Relaxed crystal structures

Pm5Cu6 (Cmmm), relaxed in r2SCAN:
{"group": "Cmmm", "cell": {"a": 4.342, "b": 29.914, "c": 3.74}, "sites": [["Pm", "2a", 0, 0, 0], ["Pm", "4i", 0, 0.3864, 0], ["Pm", "4j", 0, 0.198, 0.5], ["Cu", "4i", 0, 0.2747, 0], ["Cu", "4j", 0, 0.0844, 0.5], ["Cu", "4j", 0, 0.4598, 0.5]]}

PmCu (Cmcm), relaxed in r2SCAN:
{"group": "Cmcm", "cell": {"a": 3.9, "b": 10.364, "c": 4.541}, "sites": [["Pm", "4c", 0, 0.1412, 0.25], ["Cu", "4c", 0, 0.4348, 0.25]]}

La5Ge6 (Cmmm), relaxed in r2SCAN:
{"group": "Cmmm", "cell": {"a": 4.139, "b": 30.222, "c": 4.603}, "sites": [["La", "2a", 0, 0, 0], ["La", "4i", 0, 0.3874, 0], ["La", "4j", 0, 0.1974, 0.5], ["Ge", "4i", 0, 0.2784, 0], ["Ge", "4j", 0, 0.0938, 0.5], ["Ge", "4j", 0, 0.4587, 0.5]]}
